Relaxed structures from a DFT study of Ag at the coincidence interface of Cu(111) with Si-terminated 3C-SiC(111)

They can include metastable forms and reference structures, such as a clean host or a free molecule. Learned potentials proposed many of the starting structures, and made any amorphous part.

A periodic cell (AgCu107), relaxed in r2SCAN:
108
Lattice="10.727 0 0 0 10.727 0 0 0 10.727" pbc="T T T"
Cu 3.574 0 0
Cu 10.725 -0.001 0
Cu 1.786 1.79 0
Cu 5.318 1.83 0
Cu 8.984 1.832 0.001
Cu 0.013 3.589 0
Cu 3.562 3.587 0
Cu 7.15 3.574 -0.001
Cu 1.788 5.363 0
Cu 5.362 5.363 0
Cu 8.94 5.363 0
Cu 0.013 7.138 0
Cu 3.562 7.138 0
Cu 7.15 7.152 0.001
Cu 1.788 8.938 0
Cu 8.983 8.894 0.001
Ag 7.152 10.726 0
Cu 1.787 0 1.79
Cu 5.319 0.002 1.832
Cu 0.01 1.794 1.796
Cu 3.563 1.795 1.795
Cu 7.153 1.832 1.833
Cu 1.787 3.579 1.792
Cu 5.357 3.585 1.795
Cu 8.946 3.588 1.795
Cu 0.004 5.364 1.792
Cu 3.571 5.363 1.792
Cu 7.151 5.363 1.789
Cu 1.788 7.147 1.792
Cu 5.355 7.139 1.794
Cu 8.946 7.14 1.796
Cu 0.012 8.931 1.795
Cu 3.565 8.933 1.795
Cu 7.148 8.895 1.832
Cu 8.983 10.726 1.833
Cu 0.013 -0.001 3.589
Cu 3.562 0 3.588
Cu 7.151 -0.001 3.577
Cu 1.787 1.792 3.58
Cu 5.356 1.795 3.588
Cu 8.946 1.795 3.588
Cu 0.003 3.579 3.579
Cu 3.571 3.579 3.579
Cu 7.151 3.588 3.588
Cu 1.788 5.363 3.578
Cu 5.359 5.363 3.579
Cu 8.942 5.363 3.579
Cu 0.003 7.147 3.579
Cu 3.572 7.147 3.579
Cu 7.15 7.138 3.588
Cu 1.788 8.935 3.58
Cu 5.355 8.932 3.587
Cu 8.945 8.931 3.586
Cu 1.788 0 5.363
Cu 5.361 -0.001 5.364
Cu 8.94 0 5.364
Cu 0.004 1.792 5.363
Cu 3.571 1.791 5.364
Cu 7.151 1.79 5.364
Cu 1.788 3.578 5.363
Cu 5.359 3.58 5.364
Cu 8.943 3.58 5.364
Cu 0.003 5.363 5.364
Cu 3.572 5.363 5.363
Cu 7.151 5.363 5.363
Cu 1.788 7.148 5.363
Cu 5.359 7.147 5.364
Cu 8.943 7.146 5.363
Cu 0.004 8.935 5.363
Cu 3.571 8.935 5.364
Cu 7.151 8.937 5.364
Cu 0.013 -0.001 7.138
Cu 3.562 0 7.139
Cu 1.787 1.792 7.147
Cu 5.356 1.795 7.14
Cu 8.946 1.795 7.139
Cu 0.003 3.579 7.148
Cu 3.572 3.579 7.148
Cu 7.151 3.589 7.139
Cu 1.788 5.363 7.149
Cu 5.359 5.363 7.148
Cu 8.943 5.363 7.148
Cu 0.003 7.147 7.147
Cu 3.572 7.147 7.148
Cu 7.151 7.138 7.139
Cu 1.787 8.935 7.147
Cu 5.356 8.932 7.141
Cu 8.946 8.931 7.139
Cu 7.151 10.726 7.151
Cu 1.786 0 8.937
Cu 5.319 0.001 8.895
Cu 0.01 1.795 8.932
Cu 3.563 1.795 8.932
Cu 7.152 1.831 8.894
Cu 1.787 3.579 8.936
Cu 5.356 3.586 8.932
Cu 8.946 3.587 8.933
Cu 0.004 5.363 8.936
Cu 3.571 5.363 8.936
Cu 7.151 5.364 8.938
Cu 1.788 7.147 8.936
Cu 5.356 7.14 8.933
Cu 8.946 7.14 8.932
Cu 0.011 8.931 8.933
Cu 3.564 8.932 8.931
Cu 7.151 8.893 8.895
Cu 8.983 10.726 8.893
Cu 5.317 8.896 10.726

A periodic cell (AgCu108), relaxed in r2SCAN:
109
Lattice="10.727 0 0 0 10.727 0 0 0 10.727" pbc="T T T"
Cu 1.746 1.786 0.003
Cu 1.746 5.379 0.003
Cu 3.683 8.945 1.516
Cu 10.577 8.947 1.502
Cu 5.341 0.045 1.741
Cu 8.866 0.072 1.718
Cu 3.53 1.831 1.741
Cu 7.103 1.823 1.75
Cu 10.69 1.833 1.741
Cu 5.32 3.583 1.746
Cu 3.53 5.334 1.742
Cu 7.103 5.342 1.75
Cu 10.69 5.331 1.741
Cu 5.341 7.118 1.741
Cu 8.867 7.093 1.718
Cu 7.056 8.945 1.732
Cu 1.746 3.582 1.772
Cu 8.895 3.582 1.755
Cu 1.756 7.229 1.854
Cu 1.756 10.662 1.855
Cu 7.052 0.058 3.57
Cu 3.688 0.274 3.568
Cu 10.58 0.284 3.572
Cu 1.756 1.831 3.571
Cu 5.381 1.894 3.57
Cu 8.827 1.86 3.571
Cu 3.539 3.582 3.57
Cu 7.116 3.582 3.57
Cu 10.674 3.582 3.571
Cu 1.755 5.333 3.57
Cu 5.382 5.272 3.57
Cu 8.827 5.303 3.571
Cu 3.685 6.893 3.569
Cu 10.577 6.878 3.572
Cu 7.055 7.106 3.57
Cu 0.736 8.943 3.568
Cu 2.832 8.948 3.573
Cu 5.31 8.944 3.569
Ag 8.888 8.947 3.572
Cu 1.76 7.23 5.286
Cu 1.76 10.662 5.287
Cu 5.339 0.047 5.398
Cu 8.865 0.071 5.424
Cu 3.53 1.831 5.398
Cu 7.103 1.823 5.391
Cu 10.69 1.833 5.4
Cu 1.746 3.583 5.369
Cu 5.32 3.582 5.394
Cu 8.895 3.581 5.386
Cu 3.53 5.334 5.398
Cu 7.103 5.341 5.391
Cu 10.69 5.331 5.401
Cu 5.34 7.116 5.398
Cu 8.865 7.094 5.424
Cu 7.051 8.946 5.408
Cu 3.689 8.944 5.626
Cu 10.581 8.946 5.638
Cu 1.747 1.786 7.138
Cu 1.746 5.378 7.138
Cu 3.531 0.046 7.183
Cu 7.102 0.039 7.175
Cu 10.69 0.049 7.184
Cu 5.315 1.816 7.168
Cu 8.899 1.822 7.174
Cu 3.518 3.582 7.166
Cu 7.106 3.582 7.168
Cu 10.699 3.582 7.166
Cu 5.315 5.348 7.169
Cu 8.899 5.343 7.173
Cu 3.53 7.117 7.182
Cu 7.103 7.126 7.175
Cu 10.69 7.116 7.184
Cu 1.756 8.946 7.182
Cu 5.382 8.946 7.246
Cu 8.826 8.946 7.21
Cu 1.746 0.016 8.934
Cu 5.32 0.041 8.935
Cu 8.895 0.034 8.934
Cu 3.518 1.814 8.934
Cu 7.106 1.816 8.934
Cu 10.699 1.813 8.934
Cu 1.745 3.582 8.934
Cu 5.311 3.582 8.934
Cu 8.905 3.582 8.934
Cu 7.108 5.349 8.934
Cu 3.518 5.351 8.934
Cu 10.699 5.351 8.933
Cu 1.745 7.148 8.933
Cu 5.32 7.122 8.934
Cu 8.895 7.131 8.932
Cu 3.539 8.945 8.935
Cu 7.116 8.945 8.934
Cu 10.673 8.946 8.932
Cu 5.381 8.945 10.624
Cu 3.53 0.047 10.686
Cu 7.103 0.039 10.693
Cu 10.69 0.049 10.683
Cu 5.315 1.816 10.7
Cu 8.899 1.821 10.694
Cu 3.518 3.583 10.701
Cu 7.107 3.582 10.7
Cu 10.699 3.582 10.702
Cu 5.315 5.348 10.699
Cu 8.9 5.343 10.694
Cu 3.53 7.117 10.686
Cu 7.104 7.126 10.692
Cu 10.689 7.117 10.683
Cu 1.754 8.945 10.685
Cu 8.826 8.946 10.655

A periodic cell (AgC36Cu90Si36), relaxed in r2SCAN with the first 31 atoms held:
163
Lattice="8.8487 2.1895 0 -6.3205 6.5684 0 0 0 24.6907" pbc="T T T"
Si -6.311 6.565 21.035
Si -2.102 2.193 21.056
Si 0.854 2.906 21.062
Si 3.801 3.646 21.059
Si -4.214 4.379 21.062
Si -1.255 5.106 21.078
Si 1.691 5.828 21.056
Si -3.354 7.295 21.056
Si -0.404 8.031 21.062
C 4.23 1.941 21.624
C 2.111 4.128 21.624
C 5.064 4.869 21.624
C 1.278 1.195 21.674
C 7.186 2.686 21.674
C -0.829 3.401 21.689
C -2.945 5.589 21.689
C 0.008 6.327 21.689
C 2.941 7.057 21.674
Cu 1.317 2.078 23.549
Cu -1.25 2.238 23.498
Cu 6.401 2.279 23.549
Cu -0.014 4.308 23.487
Cu -2.566 4.429 23.487
Cu -3.741 6.535 23.498
Cu 1.226 6.544 23.498
Cu -6.311 6.565 23.499
Cu -1.185 6.579 23.487
Cu 3.686 6.581 23.549
Cu 3.895 2.175 23.578
Cu 2.481 4.3 23.578
Cu 5.029 4.463 23.578
Cu -0.006 1.453 0.895
Cu 2.559 1.458 0.904
Cu 5.101 1.457 0.898
Cu 1.257 3.618 0.898
Cu 3.803 3.648 0.913
Cu -1.278 3.651 0.873
Cu 6.321 3.665 0.904
Cu 0.018 5.813 0.873
Cu 2.528 5.82 0.904
Cu -5.042 5.855 0.895
Cu -2.502 5.855 0.872
Cu 5.05 5.867 0.898
Cu 1.287 8.015 0.896
Cu -1.249 5.107 2.944
Cu 1.281 0.731 2.954
Cu -2.521 2.928 2.953
Cu 0.004 2.915 2.952
Cu 2.543 2.913 2.962
Cu 5.077 2.919 2.961
Cu 7.598 2.919 2.953
Cu -3.774 5.121 2.951
Cu 1.275 5.097 2.953
Cu 3.804 5.112 2.961
Cu -2.499 7.298 2.952
Cu 0.026 7.289 2.95
Cu 2.546 7.297 2.954
Cu -1.255 2.195 5.01
Cu 1.281 2.186 5.008
Cu 3.822 2.189 5.008
Cu 6.343 2.187 5.008
Cu -2.51 4.384 5.019
Cu 0.015 4.372 5.021
Cu 2.545 4.366 5.009
Cu 5.068 4.383 5.009
Cu -6.3 6.568 5
Cu -3.762 6.572 5.007
Cu -1.236 6.565 5.019
Cu 1.285 6.555 5.009
Cu 3.812 6.568 5.006
Cu 0.014 1.459 7.042
Cu -5.026 5.841 7.04
Cu 1.291 8.016 7.041
Cu 2.575 1.467 7.053
Cu 5.096 1.464 7.079
Cu 1.286 3.628 7.08
Cu 3.816 3.645 7.08
Cu -1.251 3.651 7.09
Cu 6.324 3.661 7.055
Cu -2.495 5.844 7.088
Cu 0.027 5.824 7.088
Cu 2.551 5.808 7.052
Cu 5.067 5.845 7.079
Cu 1.325 0.756 9.045
Cu 7.57 2.928 9.047
Cu 2.569 7.251 9.045
Cu -2.539 2.94 9.143
Cu 0.003 2.898 9.134
Cu -3.763 5.136 9.132
Cu 1.293 5.058 9.14
Cu -2.458 7.318 9.141
Cu 0.057 7.281 9.133
Cu 2.572 2.912 9.154
Cu 5.08 2.93 9.155
Cu -1.233 5.106 9.174
Cu 3.813 5.093 9.153
Ag -6.292 6.565 11.141
Cu 6.282 2.122 11.197
Cu -1.336 2.201 11.173
Cu 1.272 2.276 11.197
Cu 1.335 6.469 11.167
Cu 3.915 6.54 11.191
Cu -3.7 6.65 11.168
Cu 3.807 2.201 11.346
Cu -2.495 4.416 11.267
Cu 0.001 4.358 11.269
Cu 2.582 4.383 11.338
Cu 5.085 4.356 11.344
Cu -1.201 6.548 11.267
Si 2.949 0.736 13.447
Si 0.844 2.938 13.45
Si -4.183 4.373 13.45
Si 6.749 4.364 13.447
Si -1.255 5.106 13.431
Si 1.706 5.839 13.446
Si -0.427 8.009 13.449
Si 3.802 3.647 13.47
Si -6.312 6.566 13.552
C 1.271 1.232 14.123
C 4.217 1.942 14.118
C 7.157 2.663 14.123
C -0.843 3.404 14.11
C 2.116 4.139 14.118
C 5.071 4.86 14.118
C -2.936 5.601 14.109
C 0.013 6.315 14.109
C 2.974 7.044 14.122
Si 1.274 1.223 16.015
Si 4.219 1.943 16.015
Si 7.163 2.67 16.015
Si -0.837 3.404 16.006
Si 2.117 4.136 16.016
Si 5.067 4.86 16.016
Si -2.938 5.596 16.006
Si 0.01 6.319 16.006
Si 2.966 7.047 16.015
C -0.417 1.7 16.631
C 2.537 2.433 16.642
C 5.484 3.158 16.642
C -2.52 3.893 16.637
C 0.428 4.617 16.638
C 3.383 5.348 16.642
C -4.624 6.083 16.631
C -1.674 6.809 16.638
C 1.275 7.535 16.631
Si -0.414 1.701 18.524
Si 2.538 2.429 18.536
Si 5.486 3.161 18.536
Si -2.521 3.893 18.536
Si 0.428 4.616 18.536
Si 3.379 5.348 18.536
Si -4.624 6.08 18.524
Si -1.673 6.809 18.536
Si 1.273 7.537 18.524
C 3.801 3.646 19.15
C -6.312 6.565 19.143
C -2.094 2.189 19.153
C 0.848 2.909 19.155
C -4.209 4.382 19.155
C -1.255 5.106 19.169
C 1.69 5.838 19.153
C -3.362 7.29 19.153
C -0.405 8.026 19.155

A periodic cell (AgC36Cu90Si36), relaxed in r2SCAN with the first 31 atoms held:
163
Lattice="8.8487 2.1895 0 -6.3205 6.5684 0 0 0 24.6907" pbc="T T T"
Si -6.311 6.565 21.035
Si -2.102 2.193 21.056
Si 0.854 2.906 21.062
Si 3.801 3.646 21.059
Si -4.214 4.379 21.062
Si -1.255 5.106 21.078
Si 1.691 5.828 21.056
Si -3.354 7.295 21.056
Si -0.404 8.031 21.062
C 4.23 1.941 21.624
C 2.111 4.128 21.624
C 5.064 4.869 21.624
C 1.278 1.195 21.674
C 7.186 2.686 21.674
C -0.829 3.401 21.689
C -2.945 5.589 21.689
C 0.008 6.327 21.689
C 2.941 7.057 21.674
Cu 1.317 2.078 23.549
Cu -1.25 2.238 23.498
Cu 6.401 2.279 23.549
Cu -0.014 4.308 23.487
Cu -2.566 4.429 23.487
Cu -3.741 6.535 23.498
Cu 1.226 6.544 23.498
Cu -6.311 6.565 23.499
Cu -1.185 6.579 23.487
Cu 3.686 6.581 23.549
Cu 3.895 2.175 23.578
Cu 2.481 4.3 23.578
Cu 5.029 4.463 23.578
Cu -0.002 1.454 0.897
Cu 2.563 1.46 0.905
Cu 5.106 1.459 0.901
Cu 1.262 3.619 0.9
Cu 3.808 3.648 0.916
Cu -1.273 3.652 0.874
Cu 6.326 3.665 0.907
Cu 0.025 5.815 0.873
Cu 2.535 5.821 0.905
Cu -5.036 5.856 0.896
Cu -2.496 5.857 0.872
Cu 5.056 5.868 0.9
Cu 1.293 8.015 0.897
Cu -1.237 5.11 2.942
Cu 1.291 0.734 2.957
Cu -2.511 2.929 2.958
Cu 0.013 2.916 2.954
Cu 2.554 2.915 2.968
Cu 5.087 2.92 2.97
Cu 7.608 2.919 2.959
Cu -3.762 5.124 2.951
Cu 1.288 5.099 2.954
Cu 3.817 5.113 2.966
Cu -2.489 7.302 2.955
Cu 0.038 7.291 2.953
Cu 2.559 7.299 2.956
Cu -1.241 2.195 5.017
Cu 1.293 2.19 5.013
Cu 3.834 2.192 5.022
Cu 6.359 2.188 5.019
Cu -2.491 4.388 5.017
Cu 0.032 4.377 5.017
Cu 2.565 4.371 5.016
Cu 5.087 4.383 5.023
Cu -6.285 6.569 5.006
Cu -3.748 6.58 5.01
Cu -1.22 6.571 5.017
Cu 1.306 6.559 5.01
Cu 3.835 6.573 5.008
Cu -5.004 5.845 7.047
Cu 0.034 1.453 7.051
Cu 2.578 1.472 7.074
Cu 5.11 1.468 7.09
Cu 1.311 3.639 7.076
Cu 3.838 3.649 7.098
Cu -1.226 3.653 7.085
Cu 6.353 3.654 7.082
Cu 0.05 5.834 7.077
Cu 2.587 5.829 7.057
Cu 5.102 5.845 7.083
Cu -2.48 5.855 7.077
Cu 1.312 8.016 7.055
Cu 1.323 0.735 9.093
Cu 0.045 2.88 9.106
Cu 7.624 2.902 9.097
Cu -3.737 5.134 9.124
Cu -1.231 5.128 9.133
Cu 1.349 5.101 9.102
Cu -2.459 7.328 9.147
Cu 0.071 7.285 9.139
Cu 2.602 7.294 9.086
Cu -2.488 2.933 9.157
Cu 2.587 2.921 9.172
Cu 5.111 2.931 9.178
Cu 3.858 5.11 9.156
Cu -6.259 6.566 11.112
Cu -1.279 2.109 11.183
Cu 6.374 2.123 11.213
Cu 1.312 2.155 11.226
Cu -3.731 6.631 11.178
Cu 1.424 6.575 11.175
Cu 3.909 6.603 11.193
Cu -2.52 4.42 11.266
Ag 0.061 4.368 11.291
Cu 2.676 4.396 11.31
Cu 5.139 4.371 11.348
Cu -1.222 6.61 11.267
Cu 3.846 2.203 11.35
Si 6.745 4.359 13.449
Si 1.703 5.844 13.449
Si 2.529 8.753 13.443
Si 2.941 0.736 13.45
Si 0.841 2.923 13.478
Si 3.796 3.65 13.467
Si -4.189 4.377 13.452
Si -1.276 5.112 13.468
Si -0.431 8.006 13.45
C 1.259 1.216 14.114
C 4.212 1.942 14.114
C 7.161 2.658 14.106
C -0.852 3.401 14.119
C 2.111 4.138 14.118
C 5.066 4.862 14.115
C -2.95 5.605 14.125
C 0.007 6.314 14.115
C 2.967 7.055 14.108
Si 1.265 1.216 16.008
Si 4.215 1.944 16.013
Si 7.165 2.666 16
Si -0.844 3.401 16.014
Si 2.113 4.136 16.016
Si 5.063 4.86 16.014
Si -2.946 5.597 16.016
Si 0.007 6.32 16.01
Si 2.961 7.053 16.002
C -0.421 1.697 16.63
C 2.53 2.43 16.636
C 5.484 3.157 16.634
C -2.526 3.893 16.641
C 0.424 4.616 16.639
C 3.378 5.351 16.636
C -4.631 6.083 16.634
C -1.677 6.81 16.64
C 1.273 7.536 16.629
Si -0.417 1.699 18.523
Si 2.535 2.428 18.532
Si 5.485 3.16 18.531
Si -2.524 3.892 18.538
Si 0.426 4.615 18.537
Si 3.376 5.349 18.532
Si -4.628 6.08 18.525
Si -1.675 6.81 18.538
Si 1.271 7.537 18.522
C 3.799 3.646 19.146
C -6.314 6.565 19.144
C -2.096 2.189 19.152
C 0.846 2.908 19.155
C -4.212 4.382 19.156
C -1.257 5.106 19.17
C 1.688 5.838 19.152
C -3.364 7.29 19.153
C -0.406 8.026 19.155

A periodic cell (AgC36Cu90Si36), relaxed in r2SCAN with the first 31 atoms held:
163
Lattice="8.8487 2.1895 0 -6.3205 6.5684 0 0 0 24.6907" pbc="T T T"
Si -6.311 6.565 21.035
Si -2.102 2.193 21.056
Si 0.854 2.906 21.062
Si 3.801 3.646 21.059
Si -4.214 4.379 21.062
Si -1.255 5.106 21.078
Si 1.691 5.828 21.056
Si -3.354 7.295 21.056
Si -0.404 8.031 21.062
C 4.23 1.941 21.624
C 2.111 4.128 21.624
C 5.064 4.869 21.624
C 1.278 1.195 21.674
C 7.186 2.686 21.674
C -0.829 3.401 21.689
C -2.945 5.589 21.689
C 0.008 6.327 21.689
C 2.941 7.057 21.674
Cu 1.317 2.078 23.549
Cu -1.25 2.238 23.498
Cu 6.401 2.279 23.549
Cu -0.014 4.308 23.487
Cu -2.566 4.429 23.487
Cu -3.741 6.535 23.498
Cu 1.226 6.544 23.498
Cu -6.311 6.565 23.499
Cu -1.185 6.579 23.487
Cu 3.686 6.581 23.549
Cu 3.895 2.175 23.578
Cu 2.481 4.3 23.578
Cu 5.029 4.463 23.578
Cu -0.01 1.453 0.897
Cu 2.555 1.459 0.905
Cu 5.098 1.456 0.9
Cu 1.254 3.619 0.898
Cu 3.8 3.648 0.915
Cu -1.281 3.651 0.872
Cu 6.318 3.664 0.906
Cu 0.016 5.814 0.873
Cu 2.527 5.821 0.906
Cu -5.045 5.855 0.897
Cu -2.506 5.856 0.873
Cu 5.048 5.867 0.899
Cu 1.285 8.014 0.899
Cu -1.256 5.108 2.942
Cu 1.273 0.733 2.958
Cu -2.526 2.927 2.954
Cu -0.003 2.917 2.951
Cu 2.537 2.916 2.964
Cu 5.072 2.918 2.965
Cu 7.593 2.917 2.958
Cu -3.781 5.121 2.953
Cu 1.271 5.099 2.955
Cu 3.801 5.113 2.967
Cu -2.508 7.299 2.953
Cu 0.021 7.288 2.954
Cu 2.541 7.298 2.961
Cu -1.261 2.193 5.011
Cu 1.27 2.191 5.01
Cu 3.809 2.189 5.011
Cu 6.336 2.184 5.014
Cu -2.521 4.382 5.015
Cu 0.005 4.378 5.016
Cu 2.538 4.373 5.016
Cu 5.064 4.38 5.015
Cu -6.309 6.568 5.013
Cu -3.775 6.574 5.01
Cu -1.248 6.566 5.016
Cu 1.279 6.557 5.02
Cu 3.805 6.57 5.019
Cu 0.01 1.461 7.055
Cu 2.547 1.465 7.061
Cu 5.076 1.462 7.075
Cu 1.269 3.648 7.071
Cu 3.806 3.648 7.08
Cu -1.263 3.651 7.079
Cu 6.332 3.653 7.065
Cu -5.038 5.842 7.06
Cu -2.513 5.836 7.077
Cu 0.012 5.833 7.087
Cu 2.544 5.823 7.08
Cu 5.059 5.834 7.086
Cu 1.282 8.018 7.062
Cu 1.287 0.742 9.098
Cu -2.534 2.933 9.146
Cu -0.011 2.914 9.12
Cu 2.523 2.931 9.113
Cu 5.098 2.939 9.124
Cu 7.601 2.916 9.096
Cu -3.779 5.114 9.13
Cu -2.495 7.284 9.113
Cu 0.029 7.293 9.136
Cu 2.557 7.288 9.102
Cu -1.249 5.102 9.16
Cu 1.273 5.091 9.151
Cu 3.799 5.093 9.175
Cu -6.296 6.571 11.114
Cu 6.394 2.13 11.212
Cu -1.31 2.162 11.178
Cu 1.175 2.23 11.187
Cu -3.805 6.576 11.19
Cu 1.337 6.553 11.182
Cu 3.859 6.597 11.206
Ag 3.794 2.205 11.318
Cu -2.502 4.413 11.263
Cu -0.007 4.363 11.263
Cu -1.19 6.516 11.254
Cu 5.105 4.439 11.36
Cu 2.519 4.454 11.353
Si 0.84 2.935 13.445
Si 6.754 4.363 13.447
Si -1.252 5.105 13.431
Si 1.71 5.843 13.448
Si -6.309 6.566 13.442
Si 3.804 3.659 13.51
Si -4.18 4.378 13.45
Si -3.377 7.29 13.474
Si -0.413 8.004 13.459
C 1.264 1.225 14.107
C 4.223 1.938 14.125
C 7.171 2.662 14.107
C -0.842 3.404 14.111
C 2.113 4.139 14.119
C 5.077 4.866 14.124
C -2.93 5.595 14.12
C 0.017 6.31 14.114
C 2.975 7.055 14.105
Si 1.27 1.219 16.003
Si 4.224 1.941 16.023
Si 7.172 2.668 16.002
Si -0.836 3.403 16.007
Si 2.116 4.136 16.019
Si 5.071 4.862 16.022
Si -2.936 5.594 16.013
Si 0.013 6.318 16.009
Si 2.966 7.053 16
C -0.415 1.699 16.628
C 2.536 2.43 16.637
C 5.491 3.158 16.638
C -2.517 3.892 16.643
C 0.429 4.616 16.64
C 3.383 5.352 16.636
C -4.624 6.084 16.628
C -1.67 6.807 16.642
C 1.278 7.536 16.627
Si -0.413 1.7 18.522
Si 2.538 2.428 18.533
Si 5.489 3.16 18.534
Si -2.52 3.892 18.54
Si 0.429 4.615 18.538
Si 3.379 5.35 18.532
Si -4.625 6.08 18.521
Si -1.671 6.808 18.539
Si 1.275 7.537 18.521
C 3.802 3.646 19.146
C -6.311 6.565 19.142
C -2.092 2.189 19.153
C 0.849 2.908 19.155
C -4.209 4.383 19.155
C -1.254 5.106 19.171
C 1.691 5.839 19.152
C -3.361 7.29 19.152
C -0.403 8.026 19.155

A periodic cell (AgC36Cu90Si36), relaxed in r2SCAN with the first 31 atoms held:
163
Lattice="8.8487 2.1895 0 -6.3205 6.5684 0 0 0 24.6907" pbc="T T T"
Si -6.311 6.565 21.035
Si -2.102 2.193 21.056
Si 0.854 2.906 21.062
Si 3.801 3.646 21.059
Si -4.214 4.379 21.062
Si -1.255 5.106 21.078
Si 1.691 5.828 21.056
Si -3.354 7.295 21.056
Si -0.404 8.031 21.062
C 4.23 1.941 21.624
C 2.111 4.128 21.624
C 5.064 4.869 21.624
C 1.278 1.195 21.674
C 7.186 2.686 21.674
C -0.829 3.401 21.689
C -2.945 5.589 21.689
C 0.008 6.327 21.689
C 2.941 7.057 21.674
Cu 1.317 2.078 23.549
Cu -1.25 2.238 23.498
Cu 6.401 2.279 23.549
Cu -0.014 4.308 23.487
Cu -2.566 4.429 23.487
Cu -3.741 6.535 23.498
Cu 1.226 6.544 23.498
Cu -6.311 6.565 23.499
Cu -1.185 6.579 23.487
Cu 3.686 6.581 23.549
Cu 3.895 2.175 23.578
Cu 2.481 4.3 23.578
Cu 5.029 4.463 23.578
Cu -0.005 1.45 0.896
Cu 2.56 1.455 0.905
Cu 5.103 1.454 0.9
Cu -1.276 3.649 0.872
Cu 1.259 3.615 0.898
Cu 3.805 3.645 0.914
Cu 6.322 3.661 0.906
Cu 0.021 5.811 0.873
Cu 2.531 5.817 0.905
Cu -5.041 5.852 0.896
Cu -2.5 5.853 0.872
Cu 5.053 5.865 0.898
Cu 1.289 8.012 0.897
Cu -1.245 5.103 2.942
Cu 1.283 0.727 2.955
Cu -2.516 2.922 2.953
Cu 0.007 2.91 2.951
Cu 2.547 2.908 2.964
Cu 5.081 2.912 2.965
Cu 7.601 2.912 2.958
Cu -3.771 5.116 2.95
Cu 1.281 5.093 2.954
Cu 3.811 5.106 2.963
Cu -2.497 7.292 2.954
Cu 0.03 7.283 2.954
Cu 2.55 7.292 2.957
Cu -1.249 2.186 5.012
Cu 1.285 2.18 5.008
Cu 3.825 2.179 5.014
Cu 6.349 2.177 5.017
Cu -2.505 4.379 5.013
Cu 0.022 4.368 5.016
Cu 2.555 4.361 5.012
Cu 5.081 4.373 5.013
Cu 1.293 6.548 5.016
Cu -6.296 6.559 5.007
Cu -3.761 6.565 5.008
Cu -1.231 6.558 5.021
Cu 3.818 6.558 5.006
Cu 0.023 1.446 7.048
Cu -5.023 5.82 7.042
Cu 2.569 1.452 7.06
Cu 5.097 1.452 7.09
Cu -1.248 3.648 7.075
Cu 1.296 3.628 7.071
Cu 3.836 3.637 7.076
Cu 6.346 3.641 7.074
Cu -2.494 5.839 7.084
Cu 0.035 5.817 7.09
Cu 2.562 5.805 7.067
Cu 5.08 5.831 7.073
Cu 1.299 8.005 7.058
Cu 1.307 0.695 9.061
Cu -2.523 2.92 9.137
Cu -0.008 2.908 9.091
Cu 2.603 2.91 9.11
Cu 7.618 2.895 9.098
Cu -3.75 5.108 9.124
Cu 1.303 5.058 9.149
Cu 0.059 7.269 9.137
Cu 2.577 7.259 9.088
Cu 5.108 2.915 9.168
Cu -1.236 5.106 9.164
Cu 3.829 5.089 9.152
Cu -2.47 7.307 9.153
Cu 2.547 8.684 11.109
Cu -1.339 2.138 11.167
Cu 6.371 2.103 11.207
Ag 1.265 2.199 11.232
Cu 1.365 6.507 11.175
Cu -3.708 6.564 11.185
Cu 3.902 6.578 11.193
Cu -2.485 4.38 11.265
Cu -0.014 4.408 11.266
Cu 2.621 4.418 11.328
Cu 5.096 4.355 11.338
Cu -1.197 6.55 11.264
Cu 3.891 2.174 11.356
Si -4.185 4.381 13.449
Si 6.747 4.368 13.445
Si -1.257 5.109 13.432
Si 1.705 5.845 13.446
Si -0.428 8.009 13.449
Si 2.53 8.752 13.445
Si 2.947 0.733 13.455
Si 0.834 2.947 13.535
Si 3.802 3.654 13.466
C 1.261 1.221 14.117
C 4.215 1.945 14.113
C 7.163 2.664 14.102
C -0.856 3.41 14.128
C 2.119 4.147 14.129
C 5.069 4.866 14.116
C -2.936 5.602 14.114
C 0.011 6.316 14.111
C 2.971 7.055 14.108
Si 1.268 1.216 16.012
Si 4.218 1.946 16.014
Si 7.167 2.67 15.999
Si -0.844 3.407 16.02
Si 2.118 4.141 16.026
Si 5.066 4.863 16.014
Si -2.94 5.598 16.009
Si 0.009 6.322 16.006
Si 2.963 7.054 16.001
C -0.419 1.7 16.63
C 2.533 2.432 16.637
C 5.486 3.16 16.634
C -2.525 3.896 16.644
C 0.426 4.62 16.642
C 3.382 5.355 16.64
C -4.626 6.082 16.632
C -1.675 6.811 16.638
C 1.275 7.538 16.626
Si -0.415 1.7 18.524
Si 2.537 2.429 18.534
Si 5.487 3.161 18.531
Si -2.524 3.894 18.54
Si 0.428 4.618 18.539
Si 3.378 5.351 18.535
Si -4.626 6.08 18.524
Si -1.673 6.811 18.536
Si 1.272 7.538 18.52
C 3.8 3.647 19.146
C -6.312 6.566 19.143
C -2.095 2.19 19.153
C 0.848 2.909 19.155
C -4.211 4.383 19.157
C -1.256 5.107 19.17
C 1.689 5.84 19.152
C -3.363 7.29 19.152
C -0.405 8.027 19.154
